Relaxed structures from a DFT study of atomic C adsorbed on Rh(111) precovered with 4.0 C per nm²

They can include metastable forms and reference structures, such as a clean host or a free molecule. Learned potentials proposed many of the starting structures, and made any amorphous part.

A slab (C5Rh64), relaxed in rev-vdW-DF2 with the first 32 atoms held:
69
Lattice="10.7803 0 0 -5.3901 9.336 0 0 0 20" pbc="T T F"
Rh 0 1.556 6
Rh 2.695 1.556 6
Rh 5.39 1.556 6
Rh 8.085 1.556 6
Rh -1.347 3.89 6
Rh 1.347 3.89 6
Rh 4.043 3.89 6
Rh 6.738 3.89 6
Rh -2.695 6.224 6
Rh 0 6.224 6
Rh 2.695 6.224 6
Rh 5.39 6.224 6
Rh -4.043 8.558 6
Rh -1.348 8.558 6
Rh 1.348 8.558 6
Rh 4.043 8.558 6
Rh 1.347 0.778 8.2
Rh 4.043 0.778 8.2
Rh 6.738 0.778 8.2
Rh 9.433 0.778 8.2
Rh 0 3.112 8.2
Rh 2.695 3.112 8.2
Rh 5.39 3.112 8.2
Rh 8.085 3.112 8.2
Rh -1.347 5.446 8.2
Rh 1.347 5.446 8.2
Rh 4.043 5.446 8.2
Rh 6.738 5.446 8.2
Rh -2.695 7.78 8.2
Rh 0 7.78 8.2
Rh 2.695 7.78 8.2
Rh 5.39 7.78 8.2
Rh 8.076 0.001 10.347
Rh -2.695 4.669 10.346
Rh -0.001 0.012 10.377
Rh 2.699 0.006 10.363
Rh 5.375 0.014 10.387
Rh 1.358 2.329 10.389
Rh 4.035 2.329 10.354
Rh 6.741 2.335 10.373
Rh 9.436 2.325 10.368
Rh -0.005 4.673 10.368
Rh 2.688 4.664 10.367
Rh 5.398 4.669 10.369
Rh -4.035 6.999 10.368
Rh -1.351 6.996 10.369
Rh 1.347 7.012 10.373
Rh 4.036 7.005 10.363
Rh 0.007 1.589 12.538
Rh 5.344 6.253 12.549
Rh 5.431 1.561 12.594
Rh 8.1 1.588 12.602
Rh -1.308 3.843 12.603
Rh 6.697 3.884 12.602
Rh 4.062 3.988 12.59
Rh -2.696 6.264 12.599
Rh -4.125 8.508 12.597
Rh -1.313 8.499 12.618
Rh 4.074 8.522 12.609
Rh 1.301 8.556 12.626
Rh 2.678 1.57 12.728
Rh 1.312 3.852 12.67
Rh 2.73 6.235 12.665
Rh -0.01 6.257 12.665
C 8.084 0.01 13.626
C 4.16 2.457 13.636
C -2.688 4.66 13.594
C -2.739 9.193 13.637
C 1.358 5.441 13.694

A slab (C5Rh64), relaxed in rev-vdW-DF2 with the first 32 atoms held:
69
Lattice="10.7803 0 0 -5.3901 9.336 0 0 0 20" pbc="T T F"
Rh 0 1.556 6
Rh 2.695 1.556 6
Rh 5.39 1.556 6
Rh 8.085 1.556 6
Rh -1.347 3.89 6
Rh 1.347 3.89 6
Rh 4.043 3.89 6
Rh 6.738 3.89 6
Rh -2.695 6.224 6
Rh 0 6.224 6
Rh 2.695 6.224 6
Rh 5.39 6.224 6
Rh -4.043 8.558 6
Rh -1.348 8.558 6
Rh 1.348 8.558 6
Rh 4.043 8.558 6
Rh 1.347 0.778 8.2
Rh 4.043 0.778 8.2
Rh 6.738 0.778 8.2
Rh 9.433 0.778 8.2
Rh 0 3.112 8.2
Rh 2.695 3.112 8.2
Rh 5.39 3.112 8.2
Rh 8.085 3.112 8.2
Rh -1.347 5.446 8.2
Rh 1.347 5.446 8.2
Rh 4.043 5.446 8.2
Rh 6.738 5.446 8.2
Rh -2.695 7.78 8.2
Rh 0 7.78 8.2
Rh 2.695 7.78 8.2
Rh 5.39 7.78 8.2
Rh 1.348 7.008 10.347
Rh 6.729 7.008 10.346
Rh 0.001 0.002 10.38
Rh 2.689 0 10.366
Rh 5.397 0.001 10.366
Rh 8.087 0 10.377
Rh 1.332 2.332 10.361
Rh 4.041 2.348 10.378
Rh 6.745 2.332 10.36
Rh 9.429 2.334 10.404
Rh -2.693 4.663 10.361
Rh 0.003 4.664 10.361
Rh 2.694 4.666 10.369
Rh 5.399 4.668 10.371
Rh -1.352 7.018 10.377
Rh 4.04 7.009 10.366
Rh 4.04 3.933 12.536
Rh -1.352 3.97 12.523
Rh -1.351 8.603 12.529
Rh 2.746 1.535 12.613
Rh 5.326 1.538 12.614
Rh 1.348 3.957 12.601
Rh 6.737 3.951 12.605
Rh -2.649 6.199 12.615
Rh -0.064 6.201 12.615
Rh 2.742 6.207 12.606
Rh 5.331 6.202 12.617
Rh 4.037 8.539 12.645
Rh -4.008 8.585 12.598
Rh 1.309 8.589 12.594
Rh 0.001 1.582 12.779
Rh 8.074 1.579 12.78
C -4.047 7.01 13.611
C 1.335 7.012 13.602
C 1.486 2.44 13.672
C 6.588 2.435 13.678
C 9.43 0.653 13.78

A slab (C5Rh64), relaxed in rev-vdW-DF2 with the first 32 atoms held:
69
Lattice="10.7803 0 0 -5.3901 9.336 0 0 0 20" pbc="T T F"
Rh 0 1.556 6
Rh 2.695 1.556 6
Rh 5.39 1.556 6
Rh 8.085 1.556 6
Rh -1.347 3.89 6
Rh 1.347 3.89 6
Rh 4.043 3.89 6
Rh 6.738 3.89 6
Rh -2.695 6.224 6
Rh 0 6.224 6
Rh 2.695 6.224 6
Rh 5.39 6.224 6
Rh -4.043 8.558 6
Rh -1.348 8.558 6
Rh 1.348 8.558 6
Rh 4.043 8.558 6
Rh 1.347 0.778 8.2
Rh 4.043 0.778 8.2
Rh 6.738 0.778 8.2
Rh 9.433 0.778 8.2
Rh 0 3.112 8.2
Rh 2.695 3.112 8.2
Rh 5.39 3.112 8.2
Rh 8.085 3.112 8.2
Rh -1.347 5.446 8.2
Rh 1.347 5.446 8.2
Rh 4.043 5.446 8.2
Rh 6.738 5.446 8.2
Rh -2.695 7.78 8.2
Rh 0 7.78 8.2
Rh 2.695 7.78 8.2
Rh 5.39 7.78 8.2
Rh 4.037 2.334 10.346
Rh -1.351 7.008 10.344
Rh 5.39 0.001 10.382
Rh 8.09 0.001 10.354
Rh 10.775 -0.001 10.378
Rh 1.351 2.333 10.366
Rh 6.725 2.331 10.372
Rh 9.433 2.322 10.369
Rh -2.692 4.669 10.364
Rh -0.007 4.674 10.363
Rh 2.692 4.666 10.36
Rh 5.396 4.665 10.373
Rh -4.04 7.01 10.364
Rh 1.357 7.009 10.368
Rh 4.042 7.009 10.38
Rh -2.689 9.328 10.374
Rh 6.755 3.925 12.546
Rh 2.652 6.176 12.54
Rh 2.645 1.525 12.607
Rh 5.402 1.562 12.599
Rh 8.045 1.627 12.603
Rh 4.028 3.978 12.602
Rh -2.741 6.181 12.593
Rh 0.049 6.218 12.6
Rh 1.314 8.539 12.598
Rh -1.371 8.596 12.596
Rh 0.015 1.584 12.653
Rh -1.41 3.894 12.659
Rh 1.36 3.939 12.662
Rh 5.377 6.173 12.675
Rh -4.049 8.61 12.665
Rh 4.04 8.56 12.755
C 4.019 2.361 13.594
C -1.357 6.992 13.591
C 7.962 0.085 13.663
C -0.02 3.156 13.705
C 5.481 7.719 13.74

A slab (C5Rh64), relaxed in rev-vdW-DF2 with the first 32 atoms held:
69
Lattice="10.7803 0 0 -5.3901 9.336 0 0 0 20" pbc="T T F"
Rh 0 1.556 6
Rh 2.695 1.556 6
Rh 5.39 1.556 6
Rh 8.085 1.556 6
Rh -1.347 3.89 6
Rh 1.347 3.89 6
Rh 4.043 3.89 6
Rh 6.738 3.89 6
Rh -2.695 6.224 6
Rh 0 6.224 6
Rh 2.695 6.224 6
Rh 5.39 6.224 6
Rh -4.043 8.558 6
Rh -1.348 8.558 6
Rh 1.348 8.558 6
Rh 4.043 8.558 6
Rh 1.347 0.778 8.2
Rh 4.043 0.778 8.2
Rh 6.738 0.778 8.2
Rh 9.433 0.778 8.2
Rh 0 3.112 8.2
Rh 2.695 3.112 8.2
Rh 5.39 3.112 8.2
Rh 8.085 3.112 8.2
Rh -1.347 5.446 8.2
Rh 1.347 5.446 8.2
Rh 4.043 5.446 8.2
Rh 6.738 5.446 8.2
Rh -2.695 7.78 8.2
Rh 0 7.78 8.2
Rh 2.695 7.78 8.2
Rh 5.39 7.78 8.2
Rh 4.042 2.332 10.343
Rh 1.343 7.01 10.349
Rh 2.696 0 10.382
Rh 1.352 2.332 10.365
Rh 6.731 2.33 10.367
Rh 9.425 2.325 10.372
Rh 0.002 4.667 10.365
Rh 2.685 4.667 10.374
Rh 5.388 4.664 10.357
Rh 8.081 4.671 10.366
Rh -4.047 7.008 10.38
Rh -1.342 7.003 10.36
Rh 4.045 7.009 10.371
Rh -0.002 9.332 10.373
Rh 2.704 9.333 10.38
Rh 5.39 9.333 10.356
Rh 1.298 3.884 12.526
Rh 5.352 6.17 12.537
Rh 5.4 1.526 12.603
Rh 0.002 1.619 12.606
Rh 2.646 1.581 12.591
Rh 4.041 3.96 12.603
Rh -0.051 6.179 12.596
Rh 2.737 6.202 12.605
Rh 3.996 8.54 12.606
Rh 1.335 8.623 12.617
Rh 8.048 1.535 12.671
Rh -1.309 3.92 12.663
Rh 6.703 3.942 12.653
Rh -2.736 6.207 12.664
Rh -1.342 8.572 12.654
Rh -4.046 8.551 12.758
C 4.02 2.345 13.605
C 1.326 6.988 13.59
C 10.667 0.076 13.662
C 8.066 3.143 13.675
C -2.577 7.723 13.756
